Trigonal Cs3KBeBi2 from first principles

This crystal was built from Cs4BeAs2 (R-3m; itself a constructed crystal) by replacing As by Bi, then replacing 25% of the Cs by K in an ordered pattern.

HSE06: hybrid DFT (our DFT code), gave the structure
r2SCAN: meta-GGA DFT (our DFT code), relaxed for itself
PET-OMat-S: machine-learned potential, relaxed for itself

Computing times, on virtual CPUs of a shared Intel Xeon server
Method | k-points | One run
HSE06 (our DFT code) | 5×5×5 | 1.8 min on 6 CPUs
r2SCAN (our DFT code) | 5×5×5 | 2.8 min on 1 CPU
PET-OMat-S | n/a | under 1 s on 1 CPU
One run is the wall time to compute the 7-atom cell from scratch, at fixed geometry with those k-points, plus any analysis of its bands, orbitals and charges, which differs between methods.

Spin-orbit coupling is left out of the properties listed below, though the crystal holds Bi.

The crystal is trigonal (R3m). Its primitive cell in JSON:
{"lattice_angstrom": [[-6.5033, 0.0, 0.0], [3.2517, -5.632, 0.0], [3.2517, 1.8774, 9.6945]], "species": ["Be", "Bi", "Bi", "K", "Cs", "Cs", "Cs"], "fractional": [[0.0023, 0.0012, 0.0034], [0.1626, 0.0813, 0.2439], [0.84, 0.92, 0.7599], [0.4174, 0.2087, 0.6261], [0.5824, 0.7912, 0.3735], [0.7336, 0.3668, 0.1005], [0.2617, 0.6309, 0.8926]]}

At 0 K, HSE06 finds no imaginary vibration at the zone centre, though PBEsol in our DFT code finds a vibration that is very soft or unstable. Its HSE06 energy of mixing from Cs4BeBi2 and K4BeBi2 in the R-3m structure is +13 meV/atom.

Band gap (eV): HSE06 gives 1.14, r2SCAN gives 1.04
Formation energy (eV/atom): HSE06 gives −0.337, r2SCAN gives −0.416, PET-OMat-S gives −0.250
Volume per atom (Å³): HSE06 gives 50.73, r2SCAN gives 50.54, PET-OMat-S gives 51.78
Bulk modulus (GPa): PET-OMat-S gives 9

In HSE06 the gap is indirect. HLE16 in the program VASP disagrees on the band gap, giving 1.63 eV. PBEsol in our DFT code disagrees on the band gap, giving 0.71 eV.